Relaxed structures: Fm-3m LiF(100) on P-4m2 InGaAs2(001) [zincblende (100)]

4 cells of LiF(100) on 2 of InGaAs2(001), with [01-1] along [110]; the film is strained by +4.1% and +4.1% in the plane and −2.3% along its normal. The learned potential PET-MAD placed the film on the substrate, for up to three pairs of terminations. DFT then relaxed up to 6 Å on each side of the interface, with the rest of the substrate held and the rest of the film rigid, and the same atoms of each slab alone.

The interface (16 As, 36 F, 8 Ga, 8 In and 36 Li atoms), relaxed in r2SCAN+rVV10:
104
Lattice="4.1287 4.1287 0 -4.1287 4.1287 0 0 0 53.76" pbc="T T F"
As -2.066 3.893 7.113
As 2.061 4.356 7.112
Ga -2.064 6.188 7.081
In -0.003 4.122 8.803
In -0.003 8.253 8.8
As -0.003 2.058 10.421
As 0.005 6.189 10.422
Ga -2.064 2.064 11.775
Ga 2.064 2.064 11.775
As -2.064 4.129 13.137
As 2.064 4.129 13.137
In 0 0 14.739
In 0 4.129 14.739
As 0 2.064 16.341
As 0 6.193 16.341
Ga -2.064 2.064 17.704
Ga 2.064 2.064 17.704
As -2.064 4.129 19.067
As 2.064 4.129 19.067
In 0 0 20.668
In 0 4.129 20.668
As 0 2.064 22.27
As 0 6.193 22.27
Ga -2.064 2.064 23.633
Ga 2.064 2.064 23.633
As -2.065 4.13 24.996
As 2.064 4.126 24.997
In 0 4.127 26.603
In 0 8.255 26.604
As 0.233 2.062 28.275
As -0.233 6.19 28.276
Ga 2.064 6.189 28.67
F 2.063 6.185 30.898
Li 0.075 2.045 31.138
Li -0.078 6.165 31.138
Li 2.065 4.006 31.201
F 0.004 4.113 31.193
Li -2.076 4.203 31.204
F -0.003 8.242 31.193
F -2.066 6.172 31.25
F -0.027 2.047 33.105
F -2.066 4.088 33.112
Li -0.001 4.103 33.088
F 2.064 4.131 33.111
Li -2.062 6.173 33.133
F 0.025 6.175 33.105
Li 2.061 6.173 33.117
Li -0.002 8.238 33.09
Li -0.01 2.045 35.045
Li -2.067 4.105 35.05
F 0 4.109 35.049
F -2.064 6.173 35.046
Li 0.005 6.173 35.045
F 2.063 6.173 35.047
F -0.001 8.239 35.049
Li 2.062 4.113 35.05
F -0.001 2.045 36.986
F -2.065 4.109 36.986
Li -0.001 4.109 36.986
F 2.063 4.109 36.986
Li -2.065 6.173 36.986
F -0.001 6.173 36.986
Li 2.063 6.173 36.986
Li -0.001 8.238 36.986
Li -0.001 2.045 38.925
Li -2.065 4.109 38.925
F -0.001 4.109 38.925
Li 2.063 4.109 38.925
F -2.065 6.173 38.925
Li -0.001 6.173 38.925
F 2.063 6.173 38.925
F -0.001 8.238 38.925
F -0.001 2.045 40.863
F -2.065 4.109 40.863
Li -0.001 4.109 40.863
F 2.063 4.109 40.863
Li -2.065 6.173 40.863
F -0.001 6.173 40.863
Li 2.063 6.173 40.863
Li -0.001 8.238 40.863
Li -0.001 2.045 42.801
Li -2.065 4.109 42.801
F -0.001 4.109 42.801
Li 2.063 4.109 42.801
F -2.065 6.173 42.801
Li -0.001 6.173 42.801
F 2.063 6.173 42.801
F -0.001 8.238 42.801
F -0.002 2.042 44.743
F -2.067 4.107 44.743
F 2.062 4.107 44.743
F -0.002 6.171 44.743
Li 0.011 4.115 44.755
Li -2.053 6.179 44.755
Li 2.076 6.179 44.755
Li 0.011 8.244 44.755
Li 0.002 2.045 46.65
Li -2.062 4.109 46.65
Li 2.066 4.109 46.65
Li 0.002 6.173 46.65
F 0.001 4.109 46.727
F -2.063 6.173 46.727
F 2.065 6.173 46.727
F 0.001 8.237 46.727

The strained slab of Fm-3m LiF(100) alone (36 F and 36 Li atoms), relaxed in r2SCAN+rVV10:
72
Lattice="4.1287 4.1287 0 -4.1287 4.1287 0 0 0 28.8" pbc="T T F"
F -0.001 4.106 6.612
F -2.065 6.169 6.612
F 2.064 6.169 6.612
F -0.001 8.235 6.612
Li -0.002 2.034 6.671
Li -2.064 4.101 6.671
Li 2.062 4.1 6.67
Li -0.003 6.162 6.671
F 0 2.04 8.58
F -2.064 4.104 8.58
Li -0.001 4.103 8.57
F 2.063 4.105 8.58
Li -2.066 6.168 8.567
F -0.001 6.169 8.58
Li 2.063 6.167 8.566
Li -0.002 8.232 8.566
Li 0 2.039 10.521
Li -2.067 4.102 10.521
F -0.001 4.106 10.52
Li 2.062 4.109 10.521
F -2.065 6.169 10.52
Li -0.006 6.169 10.521
F 2.064 6.169 10.52
F 0 8.234 10.52
F -0.001 2.041 12.464
F -2.066 4.106 12.464
Li -0.001 4.106 12.464
F 2.063 4.106 12.464
Li -2.066 6.17 12.464
F -0.001 6.17 12.464
Li 2.063 6.17 12.464
Li -0.001 8.234 12.464
Li -0.001 2.041 14.402
Li -2.066 4.106 14.402
F -0.001 4.106 14.402
Li 2.063 4.106 14.402
F -2.066 6.17 14.402
Li -0.001 6.17 14.402
F 2.063 6.17 14.402
F -0.001 8.234 14.402
F -0.001 2.041 16.34
F -2.066 4.106 16.34
Li -0.001 4.106 16.34
F 2.063 4.106 16.34
Li -2.066 6.17 16.34
F -0.001 6.17 16.34
Li 2.063 6.17 16.34
Li -0.001 8.234 16.34
Li -0.001 2.041 18.279
Li -2.066 4.106 18.279
F -0.001 4.106 18.279
Li 2.063 4.106 18.279
F -2.066 6.17 18.279
Li -0.001 6.17 18.279
F 2.063 6.17 18.279
F -0.001 8.234 18.279
F -0.003 2.039 20.221
F -2.067 4.104 20.221
Li 0.011 4.112 20.232
F 2.062 4.104 20.221
Li -2.054 6.176 20.232
F -0.003 6.168 20.221
Li 2.075 6.176 20.232
Li 0.011 8.241 20.232
Li 0.002 2.042 22.127
Li -2.063 4.106 22.127
Li 2.066 4.106 22.127
Li 0.002 6.17 22.127
F 0.001 4.105 22.204
F -2.064 6.17 22.204
F 2.065 6.17 22.204
F 0.001 8.234 22.204

The interface (16 As, 36 F, 8 Ga, 8 In and 36 Li atoms), relaxed in r2SCAN+rVV10:
104
Lattice="4.1287 4.1287 0 -4.1287 4.1287 0 0 0 53.76" pbc="T T F"
In 0 0.005 7.098
As 0.001 2.473 7.347
As 0.002 5.793 7.349
Ga -2.065 2.064 8.798
Ga 2.063 2.063 8.799
As -2.076 4.127 10.196
As 2.077 4.128 10.194
In 0 0 11.793
In 0 4.129 11.793
As 0 2.064 13.395
As 0 6.193 13.395
Ga -2.064 2.064 14.757
Ga 2.064 2.064 14.757
As -2.064 4.129 16.12
As 2.064 4.129 16.12
In 0 0 17.722
In 0 4.129 17.722
As 0 2.064 19.324
As 0 6.193 19.324
Ga -2.064 2.064 20.686
Ga 2.064 2.064 20.686
As -2.064 4.129 22.049
As 2.064 4.129 22.049
In 0 0 23.651
In 0 4.129 23.651
As -0.005 2.079 25.248
As -0.006 6.177 25.248
Ga 2.058 2.066 26.632
Ga 2.058 6.193 26.631
As -2.457 4.129 28.067
As 2.441 4.13 28.07
In -0.009 4.129 28.524
F -0.025 4.146 30.94
F 2.025 2.066 31.121
Li -2.182 4.125 31.077
Li 2.112 4.118 31.083
F 2.042 6.197 31.122
Li -0.043 1.958 31.176
F 4.096 4.123 31.195
Li -0.035 6.277 31.176
Li 2.028 2.062 33.046
Li 2.033 6.197 33.045
F -0.034 2.084 33.066
F -2.076 4.129 33.052
Li -0.032 4.13 33.056
F 2.011 4.129 33.053
Li 4.089 4.125 33.092
F -0.034 6.174 33.066
Li -0.034 2.075 35.008
F 2.028 2.065 35.001
Li -2.099 4.125 35.002
F -0.034 4.129 35.006
Li 2.022 4.128 35.002
F 4.094 4.128 35.002
Li -0.036 6.181 35.009
F 2.029 6.194 35.002
F -0.037 2.065 36.947
Li 2.028 2.065 36.947
F -2.101 4.129 36.947
Li -0.037 4.129 36.947
F 2.028 4.129 36.947
Li 4.092 4.129 36.947
F -0.036 6.193 36.947
Li 2.028 6.193 36.947
Li -0.037 2.065 38.885
F 2.028 2.065 38.885
Li -2.101 4.129 38.885
F -0.037 4.129 38.885
Li 2.028 4.129 38.885
F 4.092 4.129 38.885
Li -0.036 6.193 38.885
F 2.028 6.193 38.885
F -0.037 2.065 40.823
Li 2.028 2.065 40.823
F -2.101 4.129 40.823
Li -0.037 4.129 40.823
F 2.028 4.129 40.823
Li 4.092 4.129 40.823
F -0.036 6.193 40.823
Li 2.028 6.193 40.823
Li -0.037 2.065 42.762
F 2.028 2.065 42.762
Li -2.101 4.129 42.762
F -0.037 4.129 42.762
Li 2.028 4.129 42.762
F 4.092 4.129 42.762
Li -0.036 6.193 42.762
F 2.028 6.193 42.762
F -0.038 2.063 44.703
Li 2.04 2.071 44.715
F -2.102 4.127 44.703
Li -0.024 4.135 44.715
F 2.026 4.127 44.703
Li 4.104 4.135 44.715
F -0.038 6.191 44.703
Li 2.04 6.199 44.715
Li -0.034 2.065 46.61
Li -2.098 4.129 46.61
Li 2.031 4.129 46.61
Li -0.034 6.194 46.61
F 2.03 2.064 46.687
F -0.035 4.129 46.687
F 4.094 4.129 46.687
F 2.03 6.193 46.687
